Relaxed structures: P63/mmc Zn(0001) on I4/mmm Y2BiO2(001)

12 cells of Zn(0001) on 5 of Y2BiO2(001), with [11-20] along [1-10]; the film is strained by +3.7% and −0.2% in the plane and −4.1% along its normal. The learned potential PET-MAD placed the film on the substrate, for up to three pairs of terminations. DFT then relaxed up to 6 Å on each side of the interface, with the rest of the substrate held and the rest of the film rigid, and the same atoms of each slab alone.

The interface (Bi10O20Y20Zn60), relaxed in r2SCAN+rVV10:
110
Lattice="3.8552 3.8552 0 -11.5655 7.7103 0 0 0 36" pbc="T T F"
Bi -3.863 3.854 6.53
Bi -0.008 3.854 6.53
Bi 3.848 3.854 6.53
Bi -7.718 7.71 6.53
Bi -3.863 7.71 6.53
Y -1.938 1.928 8.995
Y 1.917 1.928 8.995
Y -5.793 5.783 8.995
Y -1.938 5.783 8.995
Y -5.793 9.638 8.995
O -0.009 1.929 10.114
O -1.936 3.856 10.114
O 1.919 3.856 10.114
O -7.719 5.784 10.114
O -3.864 5.784 10.114
O -0.008 5.784 10.114
O -9.646 7.711 10.114
O -5.791 7.711 10.114
O -1.936 7.711 10.114
O -7.719 9.639 10.114
Y -3.866 3.858 11.201
Y -0.01 3.858 11.201
Y 3.845 3.858 11.201
Y -7.721 7.713 11.201
Y -3.866 7.713 11.201
Bi -1.928 1.928 13.411
Bi 1.928 1.928 13.411
Bi -5.783 5.783 13.411
Bi -1.928 5.783 13.411
Bi -5.783 9.638 13.411
Y -0.001 0.007 15.586
Y -3.857 3.86 15.59
Y -0.004 3.86 15.586
Y -7.713 7.715 15.582
Y -3.858 7.715 15.589
O 0.005 1.935 16.73
O -5.785 3.863 16.731
O -1.929 3.861 16.734
O 1.924 3.854 16.724
O -7.709 5.789 16.727
O -3.86 5.787 16.733
O -0.003 5.787 16.731
O -9.637 7.724 16.726
O -5.787 7.71 16.727
O -7.72 9.642 16.72
Y -5.791 9.647 17.748
Y -1.924 1.924 17.758
Y 1.928 1.935 17.788
Y -5.784 5.786 17.78
Y -1.934 5.794 17.77
Zn -7.61 11.391 20.158
Zn -4.391 8.168 20.293
Zn -3.131 3.052 20.426
Zn -1.83 7.555 20.45
Zn -0.507 2.381 20.502
Zn 1.397 4.285 20.464
Zn -3.761 5.615 20.46
Zn -8.897 6.919 20.512
Zn -6.994 8.82 20.486
Zn -1.156 4.925 20.572
Zn -6.353 6.276 20.659
Zn -9.528 9.445 20.726
Zn -0.948 0.86 22.704
Zn -4.173 4.091 22.713
Zn -6.755 4.713 22.744
Zn 0.339 5.385 22.745
Zn -5.447 9.216 22.722
Zn 0.953 2.823 22.793
Zn -1.614 3.436 22.754
Zn -2.245 6.02 22.751
Zn -4.797 6.673 22.75
Zn -7.4 7.322 22.778
Zn -9.982 7.917 22.772
Zn -8 9.899 22.77
Zn -0.53 2.382 24.962
Zn -3.1 3.025 24.962
Zn 1.397 4.31 24.962
Zn -1.173 4.953 24.962
Zn -3.743 5.595 24.962
Zn -6.313 6.238 24.962
Zn -8.883 6.88 24.962
Zn -1.815 7.523 24.962
Zn -4.385 8.165 24.962
Zn -6.955 8.808 24.962
Zn -9.525 9.45 24.962
Zn -7.598 11.378 24.962
Zn -0.961 0.881 27.195
Zn 0.967 2.809 27.195
Zn -1.603 3.451 27.195
Zn -4.173 4.094 27.195
Zn -6.743 4.736 27.195
Zn 0.325 5.379 27.195
Zn -2.246 6.021 27.195
Zn -4.816 6.664 27.195
Zn -7.386 7.306 27.195
Zn -9.956 7.949 27.195
Zn -5.458 9.234 27.195
Zn -8.028 9.876 27.195
Zn -0.53 2.382 29.516
Zn -3.1 3.024 29.516
Zn 1.397 4.309 29.516
Zn -1.173 4.952 29.516
Zn -3.743 5.595 29.516
Zn -6.313 6.237 29.516
Zn -8.883 6.88 29.516
Zn -1.815 7.522 29.516
Zn -4.385 8.165 29.516
Zn -6.955 8.807 29.516
Zn -9.526 9.45 29.516
Zn -7.598 11.377 29.516

The strained slab of P63/mmc Zn(0001) alone (Zn60), relaxed in r2SCAN+rVV10:
60
Lattice="3.8552 3.8552 0 -11.5655 7.7103 0 0 0 22.4" pbc="T T F"
Zn -0.536 2.38 6.561
Zn -3.106 3.023 6.561
Zn 1.391 4.308 6.561
Zn -1.179 4.951 6.561
Zn -3.749 5.593 6.561
Zn -6.319 6.236 6.561
Zn -8.889 6.878 6.561
Zn -1.821 7.521 6.561
Zn -4.391 8.163 6.561
Zn -6.961 8.806 6.561
Zn -9.531 9.448 6.561
Zn -7.604 11.376 6.561
Zn -0.957 0.879 8.916
Zn 0.97 2.806 8.916
Zn -1.6 3.449 8.916
Zn -4.17 4.091 8.916
Zn -6.74 4.734 8.916
Zn 0.328 5.377 8.916
Zn -2.243 6.019 8.916
Zn -4.813 6.662 8.916
Zn -7.383 7.304 8.916
Zn -9.953 7.947 8.916
Zn -5.455 9.232 8.916
Zn -8.025 9.874 8.916
Zn -0.53 2.378 11.199
Zn -3.1 3.02 11.199
Zn 1.397 4.305 11.199
Zn -1.173 4.948 11.199
Zn -3.743 5.59 11.199
Zn -6.313 6.233 11.199
Zn -8.883 6.875 11.199
Zn -1.815 7.518 11.199
Zn -4.386 8.16 11.199
Zn -6.956 8.803 11.199
Zn -9.526 9.445 11.199
Zn -7.598 11.373 11.199
Zn -0.961 0.876 13.431
Zn 0.967 2.804 13.431
Zn -1.603 3.446 13.431
Zn -4.173 4.089 13.431
Zn -6.744 4.731 13.431
Zn 0.324 5.374 13.431
Zn -2.246 6.016 13.431
Zn -4.816 6.659 13.431
Zn -7.386 7.301 13.431
Zn -9.956 7.944 13.431
Zn -5.458 9.229 13.431
Zn -8.029 9.871 13.431
Zn -0.53 2.377 15.752
Zn -3.101 3.019 15.752
Zn 1.397 4.305 15.752
Zn -1.173 4.947 15.752
Zn -3.743 5.59 15.752
Zn -6.313 6.232 15.752
Zn -8.883 6.875 15.752
Zn -1.816 7.517 15.752
Zn -4.386 8.16 15.752
Zn -6.956 8.802 15.752
Zn -9.526 9.445 15.752
Zn -7.598 11.372 15.752

The interface (Bi10O20Y20Zn60), relaxed in r2SCAN+rVV10:
110
Lattice="3.8552 3.8552 0 -11.5655 7.7103 0 0 0 35.84" pbc="T T F"
Y -1.931 1.931 6.688
Y 1.924 1.931 6.688
Y -5.786 5.787 6.688
Y -1.931 5.787 6.688
Y -5.786 9.642 6.688
O -0.004 1.931 7.657
O -5.785 3.858 7.66
O -1.929 3.858 7.66
O 1.926 3.858 7.66
O -7.714 5.787 7.657
O -3.859 5.786 7.657
O -0.004 5.786 7.657
O -9.64 7.713 7.66
O -5.785 7.713 7.66
O -7.714 9.642 7.657
Y -3.86 3.856 8.884
Y -0.005 3.856 8.884
Y 3.85 3.856 8.884
Y -7.715 7.712 8.884
Y -3.86 7.712 8.884
Bi -1.928 1.928 10.946
Bi 1.928 1.928 10.946
Bi -5.783 5.783 10.946
Bi -1.928 5.783 10.946
Bi -5.783 9.638 10.946
Y -0.008 3.837 13.136
Y -3.858 3.854 13.117
Y -3.852 7.729 13.141
Y -7.71 7.72 13.159
Y -7.712 11.55 13.157
O -0.012 1.911 14.248
O -1.94 3.845 14.228
O 1.916 3.837 14.247
O -5.773 3.864 14.225
O -3.851 5.787 14.211
O -0.01 5.774 14.217
O -5.778 7.726 14.248
O -7.703 5.799 14.252
O -9.641 7.708 14.273
O -7.712 9.637 14.281
Y -1.956 1.921 15.33
Y -5.759 5.79 15.343
Y -1.935 5.785 15.32
Y 1.912 1.922 15.362
Y -5.767 9.635 15.375
Bi -0.104 3.771 17.539
Bi -3.75 7.724 17.475
Bi -3.834 3.817 17.616
Bi 3.718 3.867 17.648
Bi -7.671 7.763 17.636
Zn 0.103 1.802 20.221
Zn 2.004 3.698 20.186
Zn -3.098 5.023 20.23
Zn -8.238 6.261 20.247
Zn -3.729 7.57 20.229
Zn -6.285 8.201 20.195
Zn -0.585 4.389 20.251
Zn -1.194 6.911 20.256
Zn -8.942 8.88 20.276
Zn -6.907 10.726 20.274
Zn -2.439 2.38 20.387
Zn -5.667 5.649 20.421
Zn -0.315 0.263 22.584
Zn -0.936 2.831 22.618
Zn -3.52 3.477 22.596
Zn -6.093 4.114 22.614
Zn 0.971 4.736 22.619
Zn -4.152 6.053 22.62
Zn -6.752 6.711 22.643
Zn -9.308 7.344 22.608
Zn -4.814 8.621 22.642
Zn -7.394 9.261 22.56
Zn 1.609 2.195 22.698
Zn -1.592 5.398 22.705
Zn 0.114 1.77 24.957
Zn -2.456 2.412 24.957
Zn 2.042 3.697 24.957
Zn -0.528 4.34 24.957
Zn -3.098 4.982 24.957
Zn -5.668 5.625 24.957
Zn -8.238 6.268 24.957
Zn -1.171 6.91 24.957
Zn -3.741 7.553 24.957
Zn -6.311 8.195 24.957
Zn -8.881 8.838 24.957
Zn -6.953 10.765 24.957
Zn -0.316 0.268 27.189
Zn 1.612 2.196 27.189
Zn -0.958 2.838 27.189
Zn -3.529 3.481 27.189
Zn -6.099 4.124 27.189
Zn 0.969 4.766 27.189
Zn -1.601 5.409 27.189
Zn -4.171 6.051 27.189
Zn -6.741 6.694 27.189
Zn -9.311 7.336 27.189
Zn -4.814 8.621 27.189
Zn -7.384 9.264 27.189
Zn 0.114 1.769 29.51
Zn -2.456 2.412 29.51
Zn 2.042 3.697 29.51
Zn -0.528 4.339 29.51
Zn -3.098 4.982 29.51
Zn -5.668 5.625 29.51
Zn -8.239 6.267 29.51
Zn -1.171 6.909 29.51
Zn -3.741 7.552 29.51
Zn -6.311 8.195 29.51
Zn -8.881 8.837 29.51
Zn -6.953 10.765 29.51
